Relaxed structures from a DFT study of the reaction O-H* + MoO2Cl2 → O-MoO2Cl* + HCl (first ligand exchange) on hydroxylated rutile SnO2(110), with 4.7 terminal OH and 4.7 bridging OH per nm²

They can include metastable forms and reference structures, such as a clean host or a free molecule. Learned potentials proposed many of the starting structures, and made any amorphous part.

A slab (ClH23MoO110Sn48), relaxed in r2SCAN+rVV10 with the first 90 atoms held:
183
Lattice="11.7086 0 0 4.0184 10.9974 0 0 0 32.5" pbc="T T F"
H 0.828 0.143 6.004
H 3.453 1.976 6.006
H 6.062 3.806 6
H 8.692 5.643 6.003
H 11.317 7.475 6.007
H 13.927 9.304 6.001
O 2.922 1.295 6.444
O 5.537 3.125 6.444
O 8.164 4.962 6.444
O 10.786 6.794 6.445
O 13.402 8.622 6.445
O 4.319 10.459 6.444
H 6.565 1.755 6.693
H 9.187 3.588 6.692
H 11.807 5.422 6.694
H 2.718 7.256 6.695
H 5.341 9.089 6.694
H 7.963 10.921 6.693
O 7.095 1.01 7.107
O 9.716 2.843 7.107
O 12.337 4.676 7.109
O 3.249 6.51 7.108
O 5.871 8.343 7.108
O 8.492 10.176 7.108
O 9.669 0.12 8.24
O 12.29 1.953 8.241
O 3.202 3.786 8.242
O 5.824 5.619 8.24
O 8.445 7.452 8.241
O 11.066 9.284 8.242
Sn 2.659 1.777 8.392
Sn 5.279 3.61 8.392
Sn 7.901 5.443 8.391
Sn 10.522 7.275 8.392
Sn 13.143 9.109 8.392
Sn 4.056 10.942 8.392
Sn 8.5 1.793 8.464
Sn 11.122 3.626 8.466
Sn 2.034 5.459 8.466
Sn 4.655 7.292 8.465
Sn 7.277 9.125 8.466
Sn 9.898 10.958 8.466
O 4.719 1.633 8.638
O 7.339 3.466 8.635
O 9.961 5.299 8.638
O 12.582 7.132 8.639
O 3.494 8.965 8.635
O 6.116 10.798 8.637
O 7.262 0.776 9.745
O 9.883 2.609 9.745
O 12.504 4.442 9.746
O 3.417 6.274 9.745
O 6.038 8.107 9.745
O 8.659 9.94 9.746
O 11.658 0.071 10.449
O 2.571 1.904 10.45
O 5.192 3.738 10.449
O 7.813 5.571 10.449
O 10.434 7.403 10.45
O 13.055 9.236 10.45
Sn 1.314 0.911 11.747
O 5.114 1.058 11.712
Sn 3.936 2.744 11.747
O 7.735 2.891 11.712
Sn 6.556 4.577 11.747
O 10.356 4.724 11.713
Sn 9.178 6.41 11.747
O 12.977 6.557 11.713
Sn 11.799 8.243 11.747
O 3.89 8.39 11.713
Sn 14.42 10.076 11.748
O 6.511 10.223 11.714
Sn 7.173 0.905 11.802
Sn 9.794 2.737 11.802
Sn 12.415 4.57 11.802
Sn 3.328 6.403 11.802
Sn 5.949 8.236 11.802
Sn 8.57 10.069 11.803
O 9.226 0.759 11.857
O 11.847 2.592 11.857
O 2.76 4.425 11.858
O 5.381 6.258 11.858
O 8.002 8.091 11.858
O 10.623 9.924 11.857
O 2.657 1.782 13.054
O 5.278 3.615 13.054
O 7.899 5.448 13.054
O 10.52 7.281 13.055
O 13.141 9.114 13.055
O 4.054 10.947 13.054
O 7.124 0.973 13.85
O 9.746 2.807 13.849
O 12.365 4.639 13.849
O 3.275 6.474 13.846
O 5.898 8.309 13.844
O 8.523 10.143 13.848
O 12.264 1.997 15.05
O 3.175 3.831 15.047
O 5.796 5.665 15.043
O 8.418 7.497 15.044
O 11.037 9.329 15.049
Sn 11.695 0.02 15.1
O 9.643 0.163 15.052
Sn 2.608 1.853 15.1
Sn 5.23 3.685 15.101
Sn 7.85 5.518 15.102
Sn 4.619 7.343 15.147
Sn 10.471 7.35 15.101
Sn 7.245 9.179 15.145
Sn 13.091 9.183 15.1
Sn 5.845 0.013 15.163
O 4.666 1.698 15.188
Sn 8.466 1.846 15.156
O 7.288 3.532 15.187
Sn 11.087 3.679 15.16
O 9.909 5.364 15.189
Sn 13.707 5.511 15.155
O 12.529 7.197 15.189
O 3.443 9.03 15.189
O 6.064 10.863 15.191
O 3.361 6.358 16.448
O 5.986 8.19 16.438
O 7.21 0.851 16.455
O 9.833 2.681 16.454
O 12.453 4.521 16.456
O 8.597 10.015 16.458
O 11.616 0.14 17.16
O 2.525 1.971 17.157
O 5.145 3.806 17.154
O 7.764 5.644 17.156
O 10.385 7.474 17.158
O 13.006 9.299 17.156
O 5.058 1.111 18.257
O 7.687 2.951 18.262
O 10.31 4.783 18.258
O 12.94 6.623 18.288
O 3.848 8.46 18.272
O 6.45 10.272 18.313
Sn 1.284 0.965 18.436
Sn 3.908 2.79 18.437
Sn 6.527 4.621 18.444
Sn 9.149 6.453 18.437
Sn 11.766 8.288 18.443
Sn 14.381 10.126 18.427
Sn 7.12 0.976 18.515
Sn 9.744 2.81 18.515
Sn 12.368 4.642 18.518
Sn 3.288 6.471 18.505
Sn 5.9 8.293 18.482
Sn 8.522 10.136 18.521
O 5.36 6.297 18.606
O 9.2 0.8 18.652
O 11.824 2.633 18.657
O 2.738 4.466 18.658
O 7.969 8.129 18.675
O 10.6 9.96 18.651
O 2.684 1.743 19.795
O 5.306 3.569 19.783
O 7.931 5.417 19.789
O 10.551 7.239 19.794
O 13.17 9.089 19.796
O 4.056 10.939 19.8
H 3.211 1.011 20.228
H 5.836 2.836 20.22
H 8.451 4.683 20.229
H 11.081 6.494 20.215
H 13.695 8.369 20.242
H 4.549 10.229 20.266
O 6.862 1.46 20.455
O 9.496 3.301 20.458
O 12.101 5.132 20.458
O 3.098 6.971 20.462
O 5.584 8.618 20.467
O 8.317 10.651 20.466
H 6.322 0.786 20.896
H 8.984 2.625 20.924
H 11.578 4.455 20.911
H 2.617 6.291 20.956
H 7.953 9.945 21.015
O 5.456 5.967 21.819
Mo 5.273 7.634 22.012
O 6.542 8.109 23.017
Cl 3.422 8.261 23.204

A slab (ClH23MoO110Sn48), relaxed in r2SCAN+rVV10 with the first 90 atoms held:
183
Lattice="11.7086 0 0 4.0184 10.9974 0 0 0 32.5" pbc="T T F"
H 0.828 0.143 6.004
H 3.453 1.976 6.006
H 6.062 3.806 6
H 8.692 5.643 6.003
H 11.317 7.475 6.007
H 13.927 9.304 6.001
O 2.922 1.295 6.444
O 5.537 3.125 6.444
O 8.164 4.962 6.444
O 10.786 6.794 6.445
O 13.402 8.622 6.445
O 4.319 10.459 6.444
H 6.565 1.755 6.693
H 9.187 3.588 6.692
H 11.807 5.422 6.694
H 2.718 7.256 6.695
H 5.341 9.089 6.694
H 7.963 10.921 6.693
O 7.095 1.01 7.107
O 9.716 2.843 7.107
O 12.337 4.676 7.109
O 3.249 6.51 7.108
O 5.871 8.343 7.108
O 8.492 10.176 7.108
O 9.669 0.12 8.24
O 12.29 1.953 8.241
O 3.202 3.786 8.242
O 5.824 5.619 8.24
O 8.445 7.452 8.241
O 11.066 9.284 8.242
Sn 2.659 1.777 8.392
Sn 5.279 3.61 8.392
Sn 7.901 5.443 8.391
Sn 10.522 7.275 8.392
Sn 13.143 9.109 8.392
Sn 4.056 10.942 8.392
Sn 8.5 1.793 8.464
Sn 11.122 3.626 8.466
Sn 2.034 5.459 8.466
Sn 4.655 7.292 8.465
Sn 7.277 9.125 8.466
Sn 9.898 10.958 8.466
O 4.719 1.633 8.638
O 7.339 3.466 8.635
O 9.961 5.299 8.638
O 12.582 7.132 8.639
O 3.494 8.965 8.635
O 6.116 10.798 8.637
O 7.262 0.776 9.745
O 9.883 2.609 9.745
O 12.504 4.442 9.746
O 3.417 6.274 9.745
O 6.038 8.107 9.745
O 8.659 9.94 9.746
O 11.658 0.071 10.449
O 2.571 1.904 10.45
O 5.192 3.738 10.449
O 7.813 5.571 10.449
O 10.434 7.403 10.45
O 13.055 9.236 10.45
Sn 1.314 0.911 11.747
O 5.114 1.058 11.712
Sn 3.936 2.744 11.747
O 7.735 2.891 11.712
Sn 6.556 4.577 11.747
O 10.356 4.724 11.713
Sn 9.178 6.41 11.747
O 12.977 6.557 11.713
Sn 11.799 8.243 11.747
O 3.89 8.39 11.713
Sn 14.42 10.076 11.748
O 6.511 10.223 11.714
Sn 7.173 0.905 11.802
Sn 9.794 2.737 11.802
Sn 12.415 4.57 11.802
Sn 3.328 6.403 11.802
Sn 5.949 8.236 11.802
Sn 8.57 10.069 11.803
O 9.226 0.759 11.857
O 11.847 2.592 11.857
O 2.76 4.425 11.858
O 5.381 6.258 11.858
O 8.002 8.091 11.858
O 10.623 9.924 11.857
O 2.657 1.782 13.054
O 5.278 3.615 13.054
O 7.899 5.448 13.054
O 10.52 7.281 13.055
O 13.141 9.114 13.055
O 4.054 10.947 13.054
O 7.124 0.973 13.85
O 9.747 2.807 13.849
O 3.274 6.473 13.845
O 5.898 8.309 13.843
O 8.525 10.143 13.848
O 12.364 4.639 13.85
O 12.264 1.998 15.049
O 3.175 3.83 15.045
O 5.796 5.665 15.043
O 8.419 7.497 15.044
O 11.037 9.328 15.048
Sn 11.696 0.02 15.099
O 9.643 0.163 15.052
Sn 2.608 1.852 15.1
Sn 5.229 3.685 15.101
Sn 7.85 5.518 15.101
Sn 4.617 7.343 15.145
Sn 10.471 7.35 15.102
Sn 7.246 9.18 15.142
Sn 13.091 9.183 15.1
Sn 5.845 0.013 15.163
O 4.666 1.697 15.188
Sn 8.466 1.846 15.157
O 7.288 3.532 15.187
Sn 11.087 3.68 15.162
O 9.909 5.364 15.189
Sn 13.706 5.509 15.155
O 12.529 7.197 15.192
O 3.442 9.03 15.187
O 6.064 10.863 15.19
O 3.36 6.354 16.448
O 5.987 8.189 16.432
O 7.21 0.851 16.455
O 9.832 2.683 16.455
O 12.452 4.526 16.462
O 8.598 10.013 16.458
O 11.617 0.142 17.157
O 2.522 1.973 17.159
O 5.143 3.806 17.152
O 7.766 5.643 17.156
O 10.389 7.47 17.161
O 13.002 9.299 17.157
O 3.839 8.457 18.249
O 5.058 1.11 18.257
O 7.686 2.951 18.259
O 10.31 4.785 18.263
O 12.947 6.626 18.313
O 6.453 10.276 18.306
Sn 1.282 0.964 18.44
Sn 3.907 2.788 18.436
Sn 6.527 4.619 18.441
Sn 9.147 6.454 18.44
Sn 11.766 8.289 18.446
Sn 14.382 10.127 18.423
Sn 7.12 0.976 18.514
Sn 9.743 2.811 18.516
Sn 12.369 4.642 18.525
Sn 3.292 6.471 18.505
Sn 5.896 8.299 18.47
Sn 8.522 10.134 18.523
O 9.2 0.8 18.647
O 5.362 6.297 18.6
O 11.823 2.632 18.659
O 2.74 4.469 18.663
O 7.966 8.128 18.674
O 10.6 9.96 18.651
O 2.685 1.742 19.796
O 5.307 3.566 19.778
O 7.924 5.42 19.792
O 10.547 7.244 19.798
O 13.169 9.098 19.798
O 4.06 10.927 19.796
H 3.207 1.01 20.234
H 5.834 2.838 20.222
H 8.443 4.686 20.234
H 11.073 6.5 20.222
H 4.551 10.199 20.245
H 13.693 8.393 20.257
O 5.521 8.618 20.438
O 6.868 1.454 20.456
O 9.487 3.296 20.458
O 12.098 5.124 20.464
O 3.16 6.983 20.478
O 8.319 10.644 20.467
H 6.329 0.779 20.895
H 8.973 2.616 20.918
H 11.577 4.444 20.914
H 2.714 6.298 20.997
H 7.989 9.928 21.027
O 5.333 5.836 21.795
Mo 5.252 7.52 21.93
O 3.978 7.979 22.94
Cl 7.169 8.092 23.038

A slab (ClH23MoO110Sn48), relaxed in r2SCAN+rVV10 with the first 90 atoms held:
183
Lattice="11.7086 0 0 4.0184 10.9974 0 0 0 32.5" pbc="T T F"
H 0.828 0.143 6.003
H 3.453 1.976 6.006
H 6.062 3.806 6
H 8.692 5.643 6.003
H 11.317 7.475 6.007
H 13.927 9.304 6.001
O 2.922 1.295 6.444
O 5.537 3.125 6.444
O 8.164 4.962 6.444
O 10.786 6.794 6.445
O 13.402 8.622 6.445
O 4.319 10.459 6.444
H 6.565 1.755 6.693
H 9.187 3.588 6.692
H 11.807 5.422 6.694
H 2.718 7.256 6.695
H 5.341 9.089 6.694
H 7.963 10.921 6.693
O 7.095 1.01 7.107
O 9.716 2.843 7.107
O 12.337 4.676 7.109
O 3.249 6.51 7.108
O 5.871 8.343 7.108
O 8.492 10.176 7.108
O 9.669 0.12 8.24
O 12.29 1.953 8.241
O 3.202 3.786 8.242
O 5.824 5.618 8.24
O 8.445 7.452 8.241
O 11.066 9.284 8.242
Sn 2.659 1.777 8.392
Sn 5.279 3.61 8.392
Sn 7.901 5.443 8.391
Sn 10.522 7.275 8.392
Sn 13.143 9.109 8.392
Sn 4.056 10.942 8.392
Sn 8.5 1.793 8.464
Sn 11.122 3.626 8.466
Sn 2.034 5.459 8.466
Sn 4.655 7.292 8.465
Sn 7.277 9.125 8.466
Sn 9.898 10.958 8.466
O 4.719 1.633 8.638
O 7.339 3.466 8.635
O 9.961 5.299 8.638
O 12.582 7.132 8.638
O 3.494 8.965 8.635
O 6.116 10.798 8.637
O 7.262 0.776 9.745
O 9.883 2.609 9.745
O 12.504 4.442 9.746
O 3.417 6.274 9.746
O 6.038 8.107 9.745
O 8.659 9.94 9.746
O 11.658 0.071 10.449
O 5.192 3.738 10.449
O 7.813 5.57 10.449
O 2.571 1.904 10.45
O 10.434 7.403 10.45
O 13.056 9.236 10.45
Sn 1.314 0.911 11.747
O 5.114 1.058 11.712
Sn 3.936 2.744 11.747
O 7.735 2.891 11.712
Sn 6.556 4.577 11.747
O 10.356 4.724 11.713
Sn 9.178 6.41 11.747
O 12.977 6.557 11.713
Sn 11.799 8.243 11.747
O 3.89 8.39 11.713
Sn 14.42 10.076 11.748
O 6.511 10.223 11.714
Sn 7.173 0.904 11.802
Sn 9.794 2.737 11.802
Sn 12.415 4.57 11.802
Sn 3.328 6.403 11.802
Sn 5.949 8.236 11.802
Sn 8.57 10.069 11.802
O 9.226 0.759 11.857
O 11.847 2.592 11.857
O 2.76 4.425 11.858
O 5.381 6.258 11.858
O 8.002 8.091 11.858
O 10.623 9.924 11.857
O 2.657 1.782 13.054
O 5.278 3.615 13.054
O 7.899 5.448 13.054
O 10.52 7.28 13.054
O 13.141 9.114 13.054
O 4.054 10.947 13.054
O 7.128 0.972 13.847
O 9.747 2.802 13.847
O 12.37 4.637 13.847
O 3.283 6.47 13.849
O 5.901 8.303 13.848
O 8.521 10.137 13.845
O 11.041 9.329 15.047
Sn 5.848 0.012 15.146
Sn 11.696 0.016 15.1
O 9.641 0.163 15.055
Sn 2.612 1.85 15.104
O 12.267 1.993 15.061
Sn 5.23 3.683 15.104
O 3.179 3.829 15.056
Sn 7.851 5.513 15.098
O 5.797 5.663 15.057
Sn 10.473 7.348 15.097
O 8.417 7.494 15.05
Sn 13.095 9.18 15.099
O 4.669 1.696 15.189
Sn 8.463 1.844 15.159
O 7.286 3.528 15.178
Sn 11.088 3.676 15.154
O 9.91 5.363 15.182
Sn 13.712 5.512 15.158
O 12.532 7.195 15.18
Sn 4.623 7.346 15.158
O 3.444 9.029 15.18
Sn 7.242 9.174 15.151
O 6.066 10.862 15.19
O 9.822 2.687 16.446
O 12.457 4.513 16.446
O 8.6 10.032 16.443
O 7.187 0.863 16.46
O 3.367 6.363 16.457
O 5.972 8.21 16.459
O 7.768 5.616 17.149
O 10.394 7.469 17.147
O 11.626 0.111 17.158
O 2.549 1.953 17.168
O 5.153 3.783 17.167
O 13.026 9.288 17.155
O 7.675 2.942 18.267
O 10.313 4.78 18.253
O 12.931 6.606 18.253
O 3.863 8.456 18.317
Sn 1.273 0.962 18.429
O 5.042 1.087 18.385
Sn 6.527 4.622 18.442
Sn 9.155 6.44 18.42
Sn 11.778 8.274 18.43
Sn 14.387 10.116 18.444
O 6.495 10.301 18.361
Sn 7.127 0.965 18.525
Sn 3.908 2.79 18.458
Sn 9.736 2.807 18.505
Sn 12.375 4.626 18.504
Sn 3.283 6.475 18.519
Sn 5.915 8.306 18.525
Sn 8.544 10.096 18.489
O 9.203 0.792 18.636
O 11.799 2.628 18.604
O 2.749 4.473 18.629
O 7.98 8.102 18.563
O 10.617 9.955 18.619
O 5.362 6.298 18.666
O 2.554 1.895 19.761
O 5.31 3.574 19.811
O 7.935 5.408 19.788
O 10.552 7.233 19.782
O 13.171 9.065 19.794
O 4.056 10.949 19.795
H 5.839 2.842 20.24
H 8.466 4.666 20.21
H 11.078 6.492 20.205
H 13.7 8.317 20.214
H 4.575 10.283 20.306
O 9.486 3.295 20.449
O 12.121 5.107 20.449
O 6.943 1.474 20.474
O 2.988 6.944 20.459
O 5.784 8.782 20.491
O 8.508 10.078 20.517
H 2.611 1.482 20.656
H 8.946 2.622 20.89
H 11.598 4.43 20.902
H 2.448 6.265 20.89
H 6.568 0.77 21.019
H 5.387 8.073 21.015
O 2.255 0.293 21.838
Mo 7.54 10.145 22.043
O 8.613 10.877 23.115
Cl 7.021 8.229 23.19

A slab (ClH23MoO110Sn48), relaxed in r2SCAN+rVV10 with the first 90 atoms held:
183
Lattice="11.7086 0 0 4.0184 10.9974 0 0 0 32.5" pbc="T T F"
H 0.828 0.143 6.004
H 3.453 1.976 6.006
H 6.062 3.806 6
H 8.692 5.643 6.003
H 11.317 7.475 6.007
H 13.927 9.304 6.001
O 2.922 1.295 6.444
O 5.537 3.125 6.444
O 8.164 4.962 6.444
O 10.786 6.794 6.445
O 13.402 8.622 6.445
O 4.319 10.459 6.444
H 6.565 1.755 6.693
H 9.187 3.588 6.692
H 11.807 5.422 6.694
H 2.718 7.256 6.695
H 5.341 9.089 6.694
H 7.963 10.921 6.693
O 7.095 1.01 7.107
O 9.716 2.843 7.107
O 12.337 4.676 7.109
O 3.249 6.51 7.108
O 5.871 8.343 7.108
O 8.492 10.176 7.108
O 9.669 0.12 8.24
O 12.29 1.953 8.241
O 3.202 3.786 8.242
O 5.824 5.619 8.24
O 8.445 7.452 8.241
O 11.066 9.284 8.242
Sn 2.659 1.777 8.392
Sn 5.279 3.61 8.392
Sn 7.901 5.443 8.391
Sn 10.522 7.275 8.392
Sn 13.143 9.109 8.392
Sn 4.056 10.942 8.392
Sn 8.5 1.793 8.464
Sn 11.122 3.626 8.466
Sn 2.034 5.459 8.466
Sn 4.655 7.292 8.465
Sn 7.277 9.125 8.466
Sn 9.898 10.958 8.466
O 4.719 1.633 8.638
O 7.339 3.466 8.635
O 9.961 5.299 8.638
O 12.582 7.132 8.639
O 3.494 8.965 8.635
O 6.116 10.798 8.637
O 7.262 0.776 9.745
O 9.883 2.609 9.745
O 12.504 4.442 9.746
O 3.417 6.274 9.745
O 6.038 8.107 9.745
O 8.659 9.94 9.746
O 11.658 0.071 10.449
O 2.571 1.904 10.45
O 5.192 3.738 10.449
O 7.813 5.571 10.449
O 10.434 7.403 10.45
O 13.055 9.236 10.45
Sn 1.314 0.911 11.747
O 5.114 1.058 11.712
Sn 3.936 2.744 11.747
O 7.735 2.891 11.712
Sn 6.556 4.577 11.747
O 10.356 4.724 11.713
Sn 9.178 6.41 11.747
O 12.977 6.557 11.713
Sn 11.799 8.243 11.747
O 3.89 8.39 11.713
Sn 14.42 10.076 11.748
O 6.511 10.223 11.714
Sn 7.173 0.905 11.802
Sn 9.794 2.737 11.802
Sn 12.415 4.57 11.802
Sn 3.328 6.403 11.802
Sn 5.949 8.236 11.802
Sn 8.57 10.069 11.803
O 9.226 0.759 11.857
O 11.847 2.592 11.857
O 2.76 4.425 11.858
O 5.381 6.258 11.858
O 8.002 8.091 11.858
O 10.623 9.924 11.857
O 2.657 1.782 13.054
O 5.278 3.615 13.054
O 7.899 5.448 13.054
O 10.52 7.281 13.055
O 13.141 9.114 13.055
O 4.054 10.947 13.054
O 7.124 0.973 13.849
O 9.746 2.806 13.849
O 12.365 4.639 13.849
O 3.275 6.474 13.846
O 5.898 8.309 13.844
O 8.524 10.143 13.848
O 12.264 1.997 15.049
O 3.176 3.83 15.046
O 5.796 5.664 15.042
O 8.418 7.497 15.043
O 11.037 9.328 15.048
Sn 11.696 0.019 15.1
O 9.643 0.163 15.052
Sn 2.608 1.852 15.1
Sn 5.23 3.685 15.101
Sn 7.85 5.518 15.102
Sn 4.619 7.343 15.147
Sn 10.471 7.35 15.101
Sn 7.245 9.179 15.145
Sn 13.091 9.183 15.099
Sn 5.845 0.013 15.163
O 4.666 1.698 15.188
Sn 8.466 1.846 15.156
O 7.288 3.532 15.186
Sn 11.087 3.679 15.159
O 9.909 5.364 15.188
Sn 13.707 5.51 15.155
O 12.529 7.197 15.189
O 3.443 9.03 15.189
O 6.064 10.863 15.191
O 3.36 6.358 16.449
O 5.986 8.19 16.438
O 7.21 0.851 16.454
O 9.833 2.682 16.453
O 12.453 4.521 16.457
O 8.597 10.014 16.459
O 11.616 0.139 17.16
O 2.525 1.97 17.157
O 5.145 3.806 17.154
O 7.765 5.643 17.156
O 10.385 7.473 17.159
O 13.006 9.299 17.156
O 5.059 1.111 18.259
O 7.687 2.951 18.26
O 10.311 4.783 18.26
O 12.94 6.622 18.289
O 3.848 8.46 18.273
O 6.45 10.272 18.313
Sn 1.284 0.964 18.436
Sn 3.908 2.79 18.436
Sn 6.528 4.62 18.444
Sn 9.149 6.452 18.438
Sn 11.766 8.288 18.443
Sn 14.381 10.126 18.427
Sn 7.12 0.976 18.514
Sn 9.744 2.809 18.513
Sn 12.369 4.641 18.518
Sn 3.288 6.471 18.506
Sn 5.9 8.293 18.482
Sn 8.522 10.135 18.522
O 9.2 0.799 18.649
O 5.36 6.297 18.605
O 11.824 2.632 18.657
O 2.738 4.466 18.657
O 7.969 8.128 18.675
O 10.6 9.96 18.651
O 2.685 1.743 19.795
O 5.306 3.569 19.782
O 7.933 5.413 19.789
O 10.551 7.24 19.795
O 13.17 9.09 19.796
O 4.056 10.939 19.8
H 3.21 1.01 20.229
H 5.836 2.838 20.221
H 8.454 4.675 20.226
H 11.079 6.497 20.217
H 13.695 8.371 20.242
H 4.547 10.23 20.268
O 6.868 1.459 20.456
O 9.49 3.295 20.456
O 12.106 5.13 20.459
O 3.098 6.97 20.463
O 5.585 8.616 20.468
O 8.317 10.649 20.466
H 6.332 0.786 20.899
H 8.971 2.617 20.913
H 11.59 4.45 20.915
H 2.614 6.29 20.955
H 7.956 9.942 21.015
O 5.476 5.955 21.795
Mo 5.295 7.619 22.008
O 6.576 8.085 23.002
Cl 3.455 8.225 23.227
